Relaxed crystal structures

Sc2Rh3Au3 (Pmmm), relaxed in r2SCAN+rVV10:
{"group": "Pmmm", "cell": {"a": 4.021, "b": 4.073, "c": 7.762}, "sites": [["Sc", "2q", 0, 0, 0.2372], ["Rh", "1b", 0.5, 0, 0], ["Rh", "1d", 0.5, 0, 0.5], ["Rh", "1e", 0, 0.5, 0], ["Au", "1g", 0, 0.5, 0.5], ["Au", "2t", 0.5, 0.5, 0.2453]]}

Sc2Rh3Au3 (P4mm), relaxed in r2SCAN+rVV10:
{"group": "P4mm", "cell": {"a": 4.016, "c": 7.93}, "sites": [["Rh", "2c", 0.5, 0, 0], ["Sc", "1a", 0, 0, 0.2237], ["Rh", "1b", 0.5, 0.5, 0.2399], ["Au", "2c", 0.5, 0, 0.4924], ["Sc", "1a", 0, 0, 0.7754], ["Au", "1b", 0.5, 0.5, 0.7548]]}

RhAu (P4/mmm), no spin, relaxed in r2SCAN+rVV10:
{"group": "P4/mmm", "cell": {"a": 2.789, "c": 3.941}, "sites": [["Rh", "1a", 0, 0, 0], ["Au", "1d", 0.5, 0.5, 0.5]]}

Sc10Ge3Te3 (P-62m), relaxed in r2SCAN+rVV10:
{"group": "P-62m", "cell": {"a": 8.212, "c": 5.784}, "sites": [["Sc", "3f", 0.2463, 0, 0], ["Sc", "3g", 0.7534, 0, 0.5], ["Sc", "4h", "1/3", "2/3", 0.2416], ["Ge", "3f", 0.6165, 0, 0], ["Te", "3g", 0.39, 0, 0.5]]}

Sc4Co3Cu (P4/mmm), relaxed in r2SCAN+rVV10:
{"group": "P4/mmm", "cell": {"a": 3.162, "c": 12.599}, "sites": [["Sc", "2g", 0, 0, 0.1226], ["Sc", "2g", 0, 0, 0.367], ["Co", "1c", 0.5, 0.5, 0], ["Co", "2h", 0.5, 0.5, 0.25], ["Cu", "1d", 0.5, 0.5, 0.5]]}

Sc5Co4Ag (P4/mmm), relaxed in r2SCAN+rVV10:
{"group": "P4/mmm", "cell": {"a": 3.148, "c": 16.373}, "sites": [["Sc", "1a", 0, 0, 0], ["Sc", "2g", 0, 0, 0.1897], ["Sc", "2g", 0, 0, 0.3789], ["Co", "2h", 0.5, 0.5, 0.0956], ["Co", "2h", 0.5, 0.5, 0.2889], ["Ag", "1d", 0.5, 0.5, 0.5]]}

Sc5SiS4 (I4/m), relaxed in r2SCAN+rVV10:
{"group": "I4/m", "cell": {"a": 8.314, "c": 5.245}, "sites": [["Sc", "2a", 0, 0, 0], ["Sc", "8h", 0.203, 0.4019, 0], ["Si", "2b", 0, 0, 0.5], ["S", "8h", 0.0995, 0.6982, 0]]}

ScS (Fm-3m), relaxed in r2SCAN+rVV10:
{"group": "Fm-3m", "cell": {"a": 5.193}, "sites": [["Sc", "4a", 0, 0, 0], ["S", "4b", 0.5, 0.5, 0.5]]}
